Relaxed structures: I4/mcm Mo5Si3(110) on P6/mmm ScB2(10-11)

3 cells of Mo5Si3(110) on 7 of ScB2(10-11), with [001] along [2-1-1-3]; the film is strained by +1.6% and −3.5% in the plane and +0.6% along its normal. The learned potential PET-MAD placed the film on the substrate, for up to three pairs of terminations. DFT then relaxed up to 6 Å on each side of the interface, with the rest of the substrate held and the rest of the film rigid, and the same atoms of each slab alone.

The interface (84 B, 60 Mo, 42 Sc and 36 Si atoms), relaxed in r2SCAN+rVV10:
222
Lattice="1.5716 4.4573 0 -18.8598 8.9147 0 0 0 40.32" pbc="T T F"
B -3.14 2.534 7.416
B 0.003 2.534 7.416
B -14.142 6.991 7.416
B -10.998 6.991 7.416
B -7.855 6.991 7.416
B -4.712 6.991 7.416
B -15.713 11.449 7.416
Sc -9.43 5.087 7.508
Sc -6.286 5.087 7.508
Sc -3.143 5.087 7.508
Sc 0 5.087 7.508
Sc -17.288 9.544 7.508
Sc -14.145 9.544 7.508
Sc -11.001 9.544 7.508
B -4.712 3.102 7.874
B -1.568 3.102 7.874
B -15.713 7.56 7.874
B -12.57 7.56 7.874
B -9.427 7.56 7.874
B -6.283 7.56 7.874
B -17.285 12.017 7.874
B -7.857 4.272 9.344
B -4.714 4.272 9.344
B -1.571 4.272 9.344
B -15.715 8.729 9.344
B -12.572 8.729 9.344
B -9.429 8.729 9.344
B -17.287 13.187 9.344
Sc -3.143 2.298 9.766
Sc 0 2.298 9.766
Sc -14.145 6.755 9.766
Sc -11.002 6.755 9.766
Sc -7.858 6.755 9.766
Sc -4.715 6.755 9.766
Sc -15.717 11.213 9.766
B -9.43 4.798 10.052
B -6.287 4.798 10.052
B -3.144 4.798 10.052
B 0 4.798 10.052
B -17.288 9.255 10.052
B -14.145 9.255 10.052
B -11.002 9.255 10.052
B -1.571 1.428 11.51
B -9.429 5.885 11.51
B -6.286 5.885 11.51
B -3.142 5.885 11.51
B -17.287 10.343 11.51
B -14.144 10.343 11.51
B -11 10.343 11.51
Sc -7.859 3.941 11.862
Sc -4.716 3.941 11.862
Sc -1.572 3.941 11.862
Sc -15.717 8.399 11.862
Sc -12.574 8.399 11.862
Sc -9.431 8.399 11.862
Sc -17.289 12.856 11.862
B -3.143 1.976 12.218
B 0 1.976 12.218
B -11.002 6.433 12.218
B -7.858 6.433 12.218
B -4.715 6.433 12.218
B -15.717 10.89 12.218
B -12.573 10.89 12.218
B -6.287 3.084 13.655
B -3.143 3.084 13.655
B 0 3.084 13.655
B -14.145 7.541 13.655
B -11.002 7.541 13.655
B -7.858 7.541 13.655
B -15.717 11.999 13.655
Sc -9.431 5.593 13.985
Sc -6.287 5.593 14.004
Sc -3.142 5.59 14.045
Sc -11.003 10.049 14.001
Sc -17.288 10.052 14.048
Sc -14.143 10.051 14.039
Sc -1.578 1.137 14.061
B -9.429 8.096 14.332
B -6.286 8.09 14.342
B -4.708 3.628 14.374
B -1.58 3.638 14.405
B -15.715 8.091 14.386
B -12.571 8.09 14.362
B -17.286 12.552 14.395
B -7.867 4.74 15.733
B -9.422 9.188 15.74
B 0 0.292 15.84
B -4.727 4.73 15.798
B -15.703 9.189 15.842
B -12.559 9.192 15.78
B -1.593 4.741 15.882
Sc -10.98 7.239 16.12
Sc -7.875 7.249 16.084
Sc -4.736 7.25 16.142
Sc -0.008 2.8 16.23
Sc -14.127 7.228 16.159
Sc -15.685 11.692 16.242
Sc -3.178 2.783 16.262
B -9.442 5.283 16.434
B -6.317 5.285 16.456
B -10.942 9.719 16.455
B -1.602 0.851 16.603
B -3.188 5.282 16.571
B -17.251 9.743 16.561
B -14.129 9.725 16.555
B -9.429 6.396 17.81
B -6.371 6.439 17.825
B -12.463 6.338 17.876
B -17.249 10.824 18.035
B -14.07 10.832 18.012
B -1.612 1.97 18.06
B -3.256 6.37 18.057
Sc -7.941 4.501 18.217
Sc -12.453 8.859 18.201
Sc -4.851 4.452 18.282
Sc -18.783 8.923 18.277
Sc -9.363 8.855 18.333
B -7.912 6.91 18.403
Sc -15.669 8.889 18.448
Sc -1.645 4.48 18.504
B -13.98 6.84 18.482
B -10.896 6.862 18.604
B -4.922 7.004 18.572
B 0.034 2.531 18.672
B -3.34 2.46 18.911
B -15.626 11.338 18.891
Mo -12.365 6.072 20.201
Mo -6.717 6.636 20.197
Mo -3.911 6.018 20.335
Mo -17.51 10.473 20.324
Mo -1.452 2.092 20.372
Si 0.4 3.968 20.412
Si -6.488 4.06 20.36
Mo -13.284 11.237 20.415
Si -12.754 8.641 20.665
Mo -10.409 7.847 21.083
Mo -15.89 12.335 21.135
Mo -4.004 3.429 21.155
Mo -8.896 4.883 21.327
Mo -1.64 4.896 21.509
Mo -14.956 9.383 21.472
Si -8.128 7.119 22.419
Si -11.09 5.584 22.491
Mo -0.503 0.752 22.735
Mo 0.273 2.997 22.744
Mo -6.189 5.258 22.668
Mo -5.402 7.49 22.666
Si -2.291 2.629 22.781
Si -3.658 5.627 22.833
Mo -12.909 7.44 22.813
Mo -12.117 9.713 22.806
Si -16.859 10.074 22.796
Si -13.961 11.568 22.796
Mo -9.013 4.919 23.876
Mo -10.125 7.787 23.958
Mo -4.35 3.359 24.081
Mo -1.626 4.909 24.103
Mo -14.778 9.357 24.083
Mo -15.93 12.255 24.088
Si -6.687 4.148 24.992
Si 0.66 4.122 25.041
Mo -7.219 6.809 25.014
Si -12.434 8.565 25.049
Mo -1.424 2.327 25.15
Mo -11.875 5.886 25.066
Mo -4.624 5.934 25.16
Mo -17.704 10.363 25.166
Mo -12.969 11.235 25.174
Si -3.803 1.894 26.129
Si -3.018 4.124 26.126
Si -9.566 6.351 26.129
Si -16.115 8.581 26.126
Si -8.781 8.581 26.126
Si -15.329 10.809 26.129
Mo -5.39 3.681 27.14
Mo -7.984 4.561 27.136
Mo -0.65 4.561 27.136
Mo -11.153 8.138 27.14
Mo -13.747 9.019 27.136
Mo -16.915 12.595 27.14
Si -0.138 1.892 27.251
Si -13.235 6.349 27.251
Si -5.9 6.349 27.251
Mo -2.446 2.679 28.18
Mo -10.927 5.565 28.179
Mo -3.593 5.565 28.179
Mo -8.209 7.137 28.18
Mo -16.69 10.022 28.179
Mo -13.971 11.594 28.18
Mo -0.531 0.78 29.539
Mo 0.255 3.003 29.539
Si -4.473 3.364 29.543
Si -8.902 4.877 29.541
Si -1.567 4.877 29.541
Mo -6.294 5.238 29.539
Mo -12.842 7.46 29.539
Mo -5.508 7.46 29.539
Si -10.235 7.821 29.543
Si -14.664 9.335 29.541
Mo -12.057 9.695 29.539
Si -15.998 12.278 29.543
Mo -2.414 2.668 30.923
Mo -10.958 5.574 30.929
Mo -3.623 5.574 30.929
Mo -8.177 7.126 30.923
Mo -16.72 10.032 30.929
Mo -13.939 11.583 30.923
Si -0.137 1.892 31.937
Mo -5.396 3.683 31.908
Mo -7.974 4.556 31.902
Mo -0.64 4.556 31.902
Si -13.234 6.349 31.937
Si -5.9 6.349 31.937
Mo -11.159 8.14 31.908
Mo -13.737 9.013 31.902
Mo -16.922 12.598 31.908
Si -3.799 1.891 32.959
Si -3.019 4.12 32.967
Si -9.562 6.348 32.959
Si -16.116 8.577 32.967
Si -8.782 8.577 32.967
Si -15.325 10.806 32.959

The strained slab of I4/mcm Mo5Si3(110) alone (60 Mo and 36 Si atoms), relaxed in r2SCAN+rVV10:
96
Lattice="1.5716 4.4573 0 -18.8598 8.9147 0 0 0 25.92" pbc="T T F"
Si -6.706 4.074 6.558
Si 0.628 4.074 6.558
Si -12.469 8.531 6.558
Mo -1.351 2.258 6.812
Mo -12.061 5.89 6.812
Mo -4.727 5.89 6.812
Mo -7.113 6.716 6.812
Mo -17.824 10.347 6.812
Mo -12.876 11.173 6.812
Mo -4.396 3.28 7.697
Mo -9.016 4.868 7.697
Mo -1.682 4.868 7.697
Mo -10.159 7.738 7.697
Mo -14.779 9.326 7.697
Mo -15.921 12.195 7.697
Mo -0.556 0.721 9.044
Mo 0.24 2.97 9.044
Mo -6.319 5.178 9.044
Mo -12.857 7.428 9.044
Mo -5.522 7.428 9.044
Mo -12.081 9.636 9.044
Si -2.364 2.605 9.052
Si -11.049 5.543 9.053
Si -3.714 5.544 9.053
Si -8.126 7.063 9.052
Si -16.812 10.001 9.053
Si -13.889 11.52 9.052
Mo -4.396 3.286 10.367
Mo -9.017 4.863 10.366
Mo -1.683 4.863 10.366
Mo -10.158 7.743 10.367
Mo -14.78 9.32 10.366
Mo -15.921 12.201 10.367
Mo -1.467 2.292 11.439
Si -6.706 4.074 11.351
Si 0.628 4.074 11.351
Mo -11.947 5.857 11.439
Mo -4.612 5.857 11.439
Mo -7.229 6.749 11.439
Si -12.469 8.531 11.351
Mo -17.709 10.314 11.439
Mo -12.992 11.207 11.439
Si -3.825 1.846 12.458
Si -3.039 4.076 12.455
Si -9.587 6.303 12.458
Si -16.136 8.533 12.455
Si -8.802 8.533 12.455
Si -15.35 10.761 12.458
Mo -5.411 3.633 13.469
Mo -8.006 4.514 13.466
Mo -0.671 4.514 13.466
Mo -11.174 8.09 13.469
Mo -13.768 8.971 13.466
Mo -16.937 12.547 13.469
Si -0.159 1.844 13.58
Si -13.256 6.301 13.58
Si -5.921 6.301 13.58
Mo -2.467 2.631 14.508
Mo -10.948 5.517 14.508
Mo -3.614 5.517 14.508
Mo -8.23 7.089 14.508
Mo -16.711 9.974 14.508
Mo -13.993 11.546 14.508
Mo -0.552 0.732 15.868
Mo 0.234 2.955 15.868
Si -4.494 3.316 15.872
Si -8.923 4.829 15.87
Si -1.589 4.829 15.87
Mo -6.315 5.19 15.868
Mo -12.863 7.412 15.868
Mo -5.529 7.412 15.868
Si -10.257 7.773 15.872
Si -14.686 9.287 15.87
Mo -12.078 9.647 15.868
Si -16.019 12.23 15.872
Mo -2.435 2.62 17.252
Mo -10.979 5.526 17.258
Mo -3.644 5.526 17.258
Mo -8.198 7.078 17.252
Mo -16.741 9.984 17.258
Mo -13.961 11.535 17.252
Mo -5.417 3.635 18.237
Mo -7.995 4.508 18.231
Mo -0.661 4.508 18.231
Mo -11.18 8.092 18.237
Mo -13.758 8.965 18.231
Mo -16.943 12.55 18.237
Si -0.159 1.844 18.266
Si -13.256 6.301 18.266
Si -5.921 6.301 18.266
Si -3.821 1.843 19.287
Si -3.04 4.072 19.296
Si -9.583 6.301 19.287
Si -16.137 8.53 19.296
Si -8.803 8.53 19.296
Si -15.346 10.758 19.287

The interface (84 B, 60 Mo, 42 Sc and 36 Si atoms), relaxed in r2SCAN+rVV10:
222
Lattice="1.5716 4.4573 0 -18.8598 8.9147 0 0 0 40.32" pbc="T T F"
B -3.14 2.534 7.302
B 0.003 2.534 7.302
B -14.142 6.991 7.302
B -10.998 6.991 7.302
B -7.855 6.991 7.302
B -4.712 6.991 7.302
B -15.713 11.449 7.302
Sc -9.43 5.087 7.395
Sc -6.286 5.087 7.395
Sc -3.143 5.087 7.395
Sc 0 5.087 7.395
Sc -17.288 9.544 7.395
Sc -14.145 9.544 7.395
Sc -11.001 9.544 7.395
B -4.712 3.102 7.76
B -1.568 3.102 7.76
B -15.713 7.56 7.76
B -12.57 7.56 7.76
B -9.427 7.56 7.76
B -6.283 7.56 7.76
B -17.285 12.017 7.76
B -7.857 4.272 9.23
B -4.714 4.272 9.23
B -1.571 4.272 9.23
B -15.715 8.729 9.23
B -12.572 8.729 9.23
B -9.429 8.729 9.23
B -17.287 13.187 9.23
Sc -3.143 2.298 9.652
Sc 0 2.298 9.652
Sc -14.145 6.755 9.652
Sc -11.002 6.755 9.652
Sc -7.858 6.755 9.652
Sc -4.715 6.755 9.652
Sc -15.717 11.213 9.652
B -9.43 4.798 9.938
B -6.287 4.798 9.938
B -3.144 4.798 9.938
B 0 4.798 9.938
B -17.288 9.255 9.938
B -14.145 9.255 9.938
B -11.002 9.255 9.938
B -1.571 1.428 11.397
B -9.429 5.885 11.397
B -6.286 5.885 11.397
B -3.142 5.885 11.397
B -17.287 10.343 11.397
B -14.144 10.343 11.397
B -11 10.343 11.397
Sc -7.859 3.941 11.748
Sc -4.716 3.941 11.748
Sc -1.572 3.941 11.748
Sc -15.717 8.399 11.748
Sc -12.574 8.399 11.748
Sc -9.431 8.399 11.748
Sc -17.289 12.856 11.748
B -3.143 1.976 12.105
B 0 1.976 12.105
B -11.002 6.433 12.105
B -7.858 6.433 12.105
B -4.715 6.433 12.105
B -15.717 10.89 12.105
B -12.573 10.89 12.105
B -6.287 3.084 13.542
B -3.143 3.084 13.542
B 0 3.084 13.542
B -14.145 7.541 13.542
B -11.002 7.541 13.542
B -7.858 7.541 13.542
B -15.717 11.999 13.542
Sc -1.572 1.128 13.892
Sc -9.426 5.591 13.903
Sc -6.287 5.582 13.9
Sc -3.152 5.582 13.916
Sc -17.279 10.051 13.921
Sc -14.139 10.056 13.92
Sc -10.996 10.056 13.915
B -9.427 8.09 14.249
B -4.721 3.621 14.254
B -1.579 3.627 14.252
B -15.71 8.099 14.269
B -12.559 8.101 14.267
B -6.291 8.082 14.25
B -17.272 12.548 14.254
B 0.01 0.282 15.682
B -7.869 4.719 15.671
B -4.73 4.713 15.697
B -1.583 4.72 15.685
B -15.7 9.21 15.732
B -12.548 9.224 15.716
B -9.419 9.2 15.674
Sc -3.169 2.782 16.048
Sc 0.006 2.793 16.016
Sc -7.872 7.248 16.018
Sc -14.109 7.286 16.048
Sc -4.727 7.211 16.071
Sc -10.974 7.265 16.055
Sc -15.7 11.721 16.12
B -1.576 0.801 16.341
B -6.321 5.235 16.362
B -3.151 5.245 16.421
B -9.425 5.27 16.383
B -17.272 9.755 16.433
B -14.116 9.776 16.436
B -10.953 9.757 16.403
B -1.584 1.94 17.648
B -6.334 6.346 17.681
B -12.489 6.437 17.829
B -9.442 6.368 17.847
B -17.311 10.911 17.833
B -14.1 10.913 17.831
B -3.171 6.34 17.867
Sc -0.043 0.046 18.222
Sc -9.364 8.946 18.161
B -0.022 2.508 18.347
Sc -7.913 4.392 18.297
Sc -4.788 4.419 18.255
Sc -1.543 4.411 18.29
B -13.987 7.06 18.347
Sc -15.686 8.947 18.296
Sc -12.463 8.964 18.27
B -3.154 2.402 18.4
B -4.791 6.906 18.446
B -7.955 6.969 18.374
B -10.928 6.978 18.549
B -15.788 11.454 18.61
Si -1.535 1.908 19.677
Si -6.673 6.305 19.666
Si -13.388 10.828 19.857
Mo -9.507 6.091 20.259
Mo -12.426 6.584 20.254
Mo -17.955 11.208 20.37
Mo -2.342 6.185 20.473
Si -17.44 8.501 20.512
Si -10.509 8.504 20.468
Mo -4.699 7.06 20.726
Si -4.2 4.32 20.809
Mo -15.523 10.345 20.823
Mo -7.936 7.937 21.257
Mo 0.678 4.859 21.502
Mo -1.995 3.442 21.643
Mo -6.609 4.996 21.647
Mo -12.604 9.282 21.634
Mo -15.205 7.847 21.741
Si -8.754 5.631 22.825
Mo -10.577 7.455 22.828
Mo -9.759 9.683 22.817
Si -0.024 2.64 22.902
Si -1.353 5.701 22.892
Si -13.136 7.035 22.9
Si -5.858 7.207 22.936
Mo -4.743 3.121 23.046
Mo -17.124 9.706 22.968
Mo -16.332 11.953 22.958
Mo -3.955 5.369 23.053
Si -14.487 10.096 23.071
Mo -7.863 7.834 24.223
Mo -0.953 0.484 24.282
Mo -2.065 3.397 24.302
Mo -6.732 4.972 24.306
Mo -15.176 7.824 24.341
Mo -12.43 9.364 24.326
Si -10.132 8.604 25.185
Si -4.393 4.185 25.296
Si -17.509 8.616 25.263
Mo -9.648 5.954 25.357
Mo -2.314 5.954 25.357
Mo -12.247 6.838 25.356
Mo -4.912 6.838 25.356
Mo -15.411 10.411 25.357
Mo -18.009 11.295 25.356
Si -1.517 1.939 26.37
Si -8.066 4.169 26.366
Si -0.732 4.169 26.366
Si -7.28 6.397 26.37
Si -13.829 8.626 26.366
Si -13.043 10.854 26.37
Mo -3.104 3.726 27.381
Mo -5.698 4.607 27.377
Mo -16.201 8.183 27.381
Mo -8.867 8.183 27.381
Mo -18.795 9.064 27.377
Mo -11.461 9.064 27.377
Si -10.948 6.394 27.492
Si -3.614 6.394 27.492
Si -16.711 10.852 27.492
Mo -0.161 2.728 28.428
Mo -8.639 5.607 28.427
Mo -1.305 5.607 28.427
Mo -13.258 7.185 28.428
Mo -5.924 7.185 28.428
Mo -14.402 10.064 28.427
Si -0.836 0.493 29.772
Mo -4.791 3.043 29.782
Si -2.202 3.382 29.773
Si -6.599 4.95 29.772
Mo -4.011 5.289 29.781
Mo -10.554 7.5 29.782
Si -15.299 7.839 29.773
Si -7.964 7.839 29.773
Si -12.361 9.407 29.772
Mo -17.108 9.746 29.781
Mo -9.774 9.746 29.781
Mo -16.316 11.957 29.782
Mo -0.116 2.79 31.156
Mo -8.681 5.543 31.155
Mo -1.346 5.543 31.155
Mo -13.213 7.247 31.156
Mo -5.879 7.247 31.156
Mo -14.444 10 31.155
Mo 0.061 0.191 32.101
Mo -3.099 3.683 32.1
Mo -5.701 4.648 32.101
Mo -16.197 8.141 32.1
Mo -8.862 8.141 32.1
Mo -11.464 9.105 32.101
Si -10.946 6.392 32.161
Si -3.612 6.392 32.161
Si -16.709 10.849 32.161
Si -1.521 1.937 33.075
Si -7.283 6.395 33.075
Si -13.046 10.852 33.075

The strained slab of I4/mcm Mo5Si3(110) alone (60 Mo and 36 Si atoms), relaxed in r2SCAN+rVV10:
96
Lattice="1.5716 4.4573 0 -18.8598 8.9147 0 0 0 26.88" pbc="T T F"
Si -8.038 4.134 6.724
Si -0.704 4.134 6.724
Si -13.801 8.591 6.724
Si -4.371 4.135 7.575
Si -17.468 8.592 7.575
Si -10.134 8.592 7.575
Mo -9.604 5.874 7.733
Mo -2.27 5.874 7.733
Mo -12.234 6.852 7.734
Mo -4.9 6.852 7.734
Mo -15.367 10.332 7.733
Mo -17.997 11.309 7.734
Mo -0.898 0.563 8.646
Mo -2.082 3.249 8.646
Mo -6.661 5.021 8.646
Mo -15.179 7.706 8.646
Mo -7.844 7.706 8.646
Mo -12.424 9.478 8.646
Si -0.008 2.692 10.041
Mo -4.765 3.037 10.008
Mo -3.978 5.232 10.008
Si -8.735 5.578 10.041
Si -1.4 5.578 10.041
Si -13.106 7.149 10.041
Si -5.771 7.149 10.041
Mo -10.528 7.494 10.008
Mo -17.075 9.69 10.007
Mo -9.74 9.69 10.007
Si -14.497 10.035 10.041
Mo -16.291 11.951 10.008
Mo -0.909 0.473 11.349
Mo -2.072 3.338 11.35
Mo -6.671 4.931 11.349
Mo -15.169 7.796 11.35
Mo -7.835 7.796 11.35
Mo -12.434 9.388 11.349
Si -4.371 4.134 12.322
Si -17.468 8.592 12.322
Si -10.134 8.592 12.322
Mo -9.62 5.921 12.426
Mo -2.286 5.921 12.426
Mo -12.219 6.805 12.426
Mo -4.885 6.805 12.426
Mo -15.383 10.379 12.426
Mo -17.982 11.262 12.426
Si -1.49 1.907 13.439
Si -8.039 4.136 13.436
Si -0.704 4.136 13.436
Si -7.252 6.364 13.439
Si -13.801 8.593 13.436
Si -13.015 10.821 13.439
Mo -3.076 3.693 14.45
Mo -5.671 4.574 14.447
Mo -16.173 8.15 14.45
Mo -8.839 8.15 14.45
Mo -18.768 9.031 14.447
Mo -11.433 9.031 14.447
Si -10.921 6.362 14.561
Si -3.587 6.362 14.561
Si -16.684 10.819 14.561
Mo -0.133 2.695 15.497
Mo -8.612 5.574 15.497
Mo -1.277 5.574 15.497
Mo -13.23 7.152 15.497
Mo -5.896 7.152 15.497
Mo -14.374 10.031 15.497
Si -0.808 0.46 16.842
Si -2.174 3.349 16.842
Si -6.571 4.917 16.842
Si -15.271 7.807 16.842
Si -7.937 7.807 16.842
Si -12.334 9.375 16.842
Mo -4.763 3.01 16.852
Mo -3.983 5.256 16.851
Mo -10.526 7.467 16.852
Mo -17.08 9.714 16.851
Mo -9.746 9.714 16.851
Mo -16.289 11.925 16.852
Mo -0.088 2.757 18.226
Mo -8.653 5.51 18.225
Mo -1.319 5.51 18.225
Mo -13.185 7.214 18.226
Mo -5.851 7.214 18.226
Mo -14.416 9.968 18.225
Mo -3.072 3.651 19.169
Mo -5.674 4.615 19.171
Si -10.919 6.359 19.23
Si -3.584 6.359 19.23
Mo -16.169 8.108 19.169
Mo -8.835 8.108 19.169
Mo -18.771 9.073 19.171
Mo -11.437 9.073 19.171
Si -16.682 10.816 19.23
Si -1.493 1.905 20.145
Si -7.256 6.362 20.145
Si -13.018 10.819 20.145

The interface (84 B, 60 Mo, 42 Sc and 36 Si atoms), relaxed in r2SCAN+rVV10:
222
Lattice="1.5716 4.4573 0 -18.8598 8.9147 0 0 0 38.4" pbc="T T F"
B -3.14 2.534 6.62
B 0.003 2.534 6.62
B -14.142 6.991 6.62
B -10.998 6.991 6.62
B -7.855 6.991 6.62
B -4.712 6.991 6.62
B -15.713 11.449 6.62
Sc -9.43 5.087 6.712
Sc -6.286 5.087 6.712
Sc -3.143 5.087 6.712
Sc 0 5.087 6.712
Sc -17.288 9.544 6.712
Sc -14.145 9.544 6.712
Sc -11.001 9.544 6.712
B -4.712 3.102 7.077
B -1.568 3.102 7.077
B -15.713 7.56 7.077
B -12.57 7.56 7.077
B -9.427 7.56 7.077
B -6.283 7.56 7.077
B -17.285 12.017 7.077
B -7.857 4.272 8.548
B -4.714 4.272 8.548
B -1.571 4.272 8.548
B -15.715 8.729 8.548
B -12.572 8.729 8.548
B -9.429 8.729 8.548
B -17.287 13.187 8.548
Sc -3.143 2.298 8.97
Sc 0 2.298 8.97
Sc -14.145 6.755 8.97
Sc -11.002 6.755 8.97
Sc -7.858 6.755 8.97
Sc -4.715 6.755 8.97
Sc -15.717 11.213 8.97
B -9.43 4.798 9.256
B -6.287 4.798 9.256
B -3.144 4.798 9.256
B 0 4.798 9.256
B -17.288 9.255 9.256
B -14.145 9.255 9.256
B -11.002 9.255 9.256
B -1.571 1.428 10.714
B -9.429 5.885 10.714
B -6.286 5.885 10.714
B -3.142 5.885 10.714
B -17.287 10.343 10.714
B -14.144 10.343 10.714
B -11 10.343 10.714
Sc -7.859 3.941 11.066
Sc -4.716 3.941 11.066
Sc -1.572 3.941 11.066
Sc -15.717 8.399 11.066
Sc -12.574 8.399 11.066
Sc -9.431 8.399 11.066
Sc -17.289 12.856 11.066
B -3.143 1.976 11.422
B 0 1.976 11.422
B -11.002 6.433 11.422
B -7.858 6.433 11.422
B -4.715 6.433 11.422
B -15.717 10.89 11.422
B -12.573 10.89 11.422
B -6.287 3.084 12.859
B -3.143 3.084 12.859
B 0 3.084 12.859
B -14.145 7.541 12.859
B -11.002 7.541 12.859
B -7.858 7.541 12.859
B -15.717 11.999 12.859
Sc -1.575 1.134 13.246
Sc -9.426 5.594 13.197
Sc -6.29 5.594 13.188
Sc -3.138 5.588 13.201
Sc -11.001 10.055 13.228
Sc -17.291 10.05 13.252
Sc -14.139 10.053 13.256
B -4.715 3.628 13.536
B -9.424 8.102 13.548
B -6.286 8.087 13.543
B -1.567 3.629 13.584
B -15.707 8.096 13.6
B -12.57 8.104 13.584
B -17.299 12.553 13.601
B -7.853 4.728 14.941
B -4.726 4.731 14.909
B -1.591 4.731 15.02
B -12.557 9.201 15.049
B -9.406 9.208 14.965
B -0.019 0.284 15.07
B -15.71 9.214 15.055
Sc -7.825 7.238 15.328
Sc -4.745 7.223 15.319
Sc -3.167 2.772 15.38
Sc -14.132 7.265 15.436
Sc -10.96 7.258 15.355
Sc -15.704 11.715 15.413
Sc -0.045 2.795 15.468
B -9.371 5.285 15.645
B -6.32 5.266 15.614
B -3.155 5.254 15.656
B -1.636 0.844 15.793
B -17.288 9.756 15.773
B -14.114 9.755 15.787
B -10.966 9.759 15.752
B -9.321 6.4 17.022
B -3.216 6.373 17.034
B -6.302 6.32 17.104
B -12.522 6.45 17.136
B -1.678 1.984 17.232
Sc -4.826 4.463 17.229
B -17.291 10.897 17.157
B -14.091 10.891 17.242
Sc -9.242 8.911 17.343
Sc -0.104 0.07 17.537
Sc -7.825 4.391 17.52
Sc -15.602 8.919 17.611
Sc -12.497 8.948 17.579
Sc -1.726 4.449 17.667
B -4.796 6.838 17.681
B -10.862 6.964 17.697
B -7.803 6.849 17.757
B -15.677 11.482 17.804
B -3.304 2.496 17.853
B -0.139 2.477 18.028
B -14.06 6.907 18.023
Si -3.465 6.113 19.133
Si -16.896 10.558 19.221
Si -3.973 3.822 19.438
Si -11.138 6.021 19.438
Si -10.433 8.224 19.392
Si -17.406 8.255 19.438
Mo -6.062 5.953 19.574
Mo -14.214 10.818 19.813
Mo -8.515 6.601 19.949
Mo -2.436 1.943 20.032
Si -0.422 3.744 20.037
Si -13.838 8.195 19.981
Si -7.87 3.966 20.227
Mo -11.85 10.054 20.267
Mo -0.091 1.124 20.352
Mo -5.564 3.083 21.184
Mo -15.928 9.027 21.182
Mo -8.641 9.048 21.221
Mo -2.673 4.633 21.259
Mo -11.559 7.491 21.372
Mo -17.145 11.921 21.362
Si -4.885 5.346 22.425
Si -3.519 2.389 22.539
Mo -7.48 4.981 22.535
Si -9.335 6.785 22.538
Mo -6.725 7.176 22.509
Si -15.067 11.249 22.542
Mo -0.939 2.716 22.582
Mo -0.159 4.929 22.593
Mo -14.109 7.168 22.56
Mo -13.325 9.394 22.554
Si -10.705 9.727 22.618
Si -17.973 9.719 22.652
Mo -5.588 3.051 23.919
Mo -2.888 4.631 23.927
Mo -8.625 9.063 23.942
Mo -11.354 7.484 23.978
Mo -15.957 9.057 23.965
Mo -17.104 11.938 23.978
Si -7.906 3.825 24.874
Si -0.572 3.825 24.874
Si -13.669 8.283 24.874
Mo -0.057 1.154 24.987
Mo -2.656 2.038 24.987
Mo -5.82 5.612 24.987
Mo -8.419 6.495 24.987
Mo -11.583 10.069 24.987
Mo -14.182 10.953 24.987
Si -4.238 3.827 25.996
Si -10.786 6.054 26
Si -3.452 6.054 26
Si -17.336 8.284 25.996
Si -10.001 8.284 25.996
Si -16.549 10.512 26
Mo -6.607 3.382 27.006
Mo 0.728 3.382 27.006
Mo -1.87 4.268 27.004
Mo -12.37 7.84 27.006
Mo -14.967 8.726 27.004
Mo -7.633 8.726 27.004
Si -1.358 1.596 27.089
Si -7.12 6.053 27.089
Si -12.883 10.511 27.089
Mo -3.66 2.384 28.059
Mo -4.816 5.268 28.059
Mo -9.423 6.841 28.059
Mo -17.913 9.725 28.059
Mo -10.578 9.725 28.059
Mo -15.186 11.299 28.059
Mo -0.967 2.702 29.398
Si -5.684 3.058 29.402
Si -2.794 4.592 29.401
Mo -7.51 4.949 29.398
Mo -0.176 4.949 29.398
Mo -14.064 7.16 29.398
Mo -6.73 7.16 29.398
Si -11.446 7.515 29.402
Si -15.891 9.049 29.401
Si -8.557 9.049 29.401
Mo -13.273 9.406 29.398
Si -17.209 11.972 29.402
Mo -3.602 2.373 30.759
Mo -4.87 5.279 30.759
Mo -9.364 6.83 30.759
Mo -17.967 9.736 30.759
Mo -10.633 9.736 30.759
Mo -15.127 11.287 30.759
Mo -6.713 3.409 31.621
Mo 0.621 3.409 31.621
Mo -1.764 4.242 31.621
Mo -12.476 7.867 31.621
Mo -14.861 8.699 31.621
Mo -7.527 8.699 31.621
Si -1.354 1.594 31.828
Si -7.117 6.051 31.828
Si -12.879 10.508 31.828
